Relaxed point defects in SbIn2Zr3Pt2Ni (Imm2)

Each is one defect in a periodic cell, named by the atoms that it adds and removes. Nearby atoms may have rearranged, and its site needn't be the most stable one. Unless it was free, the lattice is the bulk crystal's, which may come from another functional.

One In vacancy (In11Ni6Pt12Sb6Zr18), relaxed in r2SCAN:
53
Lattice="6.5269 -6.7678 -3.1969 6.5269 6.7678 3.1969 4.3512 0 12.7877" pbc="T T T"
Pt 6.525 -4.532 -1.633
Zr 6.521 -2.253 -0.076
Zr 10.881 -2.281 -0.076
In 8.725 -4.579 0.063
Pt 4.365 -2.241 1.575
Pt 8.681 -2.249 1.558
Pt 4.355 2.222 1.556
Pt 8.698 2.225 1.551
Zr 8.696 -4.498 3.128
Zr 8.704 4.489 3.123
In 10.881 -2.17 3.228
Zr 13.052 0.038 3.21
In 6.529 -2.182 3.29
Zr 4.354 -0.01 3.273
Zr 8.702 -0.009 3.258
In 6.53 2.171 3.255
In 10.852 2.197 3.263
Pt 10.878 -4.531 4.743
Pt 6.534 4.544 4.749
Ni 10.882 0.012 4.822
Ni 2.156 0.001 4.854
Ni 6.544 -0.006 4.87
Zr 10.879 -2.288 6.257
Sb 4.35 -0.022 6.329
Sb 8.738 0.027 6.336
Sb 13.021 0.023 6.322
Zr 6.529 2.28 6.318
Zr 10.883 2.285 6.337
Zr 6.608 -2.265 6.387
In 8.738 -4.611 6.47
In 8.697 4.595 6.478
Pt 8.764 -2.24 7.999
Pt 12.995 -2.24 7.997
Pt 8.682 2.243 7.986
Pt 13.073 2.235 7.992
Zr 8.694 -4.5 9.544
Zr 4.351 -0.021 9.626
In 10.876 2.21 9.629
Zr 8.622 4.507 9.578
In 6.538 -2.179 9.658
Zr 8.706 0.006 9.663
Zr 13.049 0.002 9.664
In 6.493 2.159 9.665
Ni 6.544 0.003 11.233
Ni 15.213 0.001 11.234
Pt 10.877 4.526 11.157
Ni 10.876 0.051 11.276
Sb 4.352 -0.005 12.68
Sb 8.683 -0.019 12.735
Sb 13.07 -0.02 12.731
Zr 6.533 2.267 12.742
Zr 10.877 2.257 12.69
In 8.691 4.587 12.855
